Relaxed crystal structures

Ce3CuSi2 (Pnma), relaxed in r2SCAN+rVV10:
{"group": "Pnma", "cell": {"a": 12.119, "b": 4.114, "c": 10.396}, "sites": [["Ce", "4c", 0.0443, 0.25, 0.0882], ["Ce", "4c", 0.2097, 0.25, 0.7577], ["Ce", "4c", 0.3726, 0.25, 0.0759], ["Cu", "4c", 0.1268, 0.25, 0.355], ["Si", "4c", 0.2955, 0.25, 0.4735], ["Si", "4c", 0.4656, 0.25, 0.8061]]}

La3CuSi2 (Pnma), no spin, relaxed in r2SCAN+rVV10:
{"group": "Pnma", "cell": {"a": 12.193, "b": 4.305, "c": 11.567}, "sites": [["La", "4c", 0.0597, 0.25, 0.1092], ["La", "4c", 0.2068, 0.25, 0.7877], ["La", "4c", 0.3806, 0.25, 0.0606], ["Cu", "4c", 0.1313, 0.25, 0.3544], ["Si", "4c", 0.2949, 0.25, 0.483], ["Si", "4c", 0.466, 0.25, 0.8107]]}

La2Pt4ZnSi3 (P-4m2), relaxed in r2SCAN+rVV10:
{"group": "P-4m2", "cell": {"a": 4.287, "c": 9.957}, "sites": [["La", "2g", 0, 0.5, 0.2547], ["Pt", "1a", 0, 0, 0], ["Pt", "1b", 0.5, 0.5, 0], ["Pt", "2g", 0, 0.5, 0.6305], ["Zn", "1c", 0.5, 0.5, 0.5], ["Si", "1d", 0, 0, 0.5], ["Si", "2g", 0, 0.5, 0.8729]]}

Mg3Rh2Cu (Cmmm), relaxed in r2SCAN+rVV10:
{"group": "Cmmm", "cell": {"a": 4.278, "b": 12.878, "c": 3.186}, "sites": [["Mg", "2a", 0, 0, 0], ["Mg", "4i", 0, 0.3281, 0], ["Rh", "4j", 0, 0.1597, 0.5], ["Cu", "2c", 0.5, 0, 0.5]]}

Mg3Rh2Cu (P-3m1), relaxed in r2SCAN+rVV10:
{"group": "P-3m1", "cell": {"a": 4.355, "c": 5.314}, "sites": [["Cu", "1a", 0, 0, 0], ["Rh", "2d", "1/3", "2/3", 0.3238], ["Mg", "1b", 0, 0, 0.5], ["Mg", "2d", "1/3", "2/3", 0.826]]}

Sc4As3Se (Cmmm), relaxed in r2SCAN+rVV10:
{"group": "Cmmm", "cell": {"a": 7.723, "b": 10.897, "c": 3.852}, "sites": [["Sc", "4g", 0.2575, 0, 0], ["Sc", "4j", 0, 0.2532, 0.5], ["As", "2c", 0.5, 0, 0.5], ["As", "4e", 0.25, 0.25, 0], ["Se", "2d", 0, 0, 0.5]]}
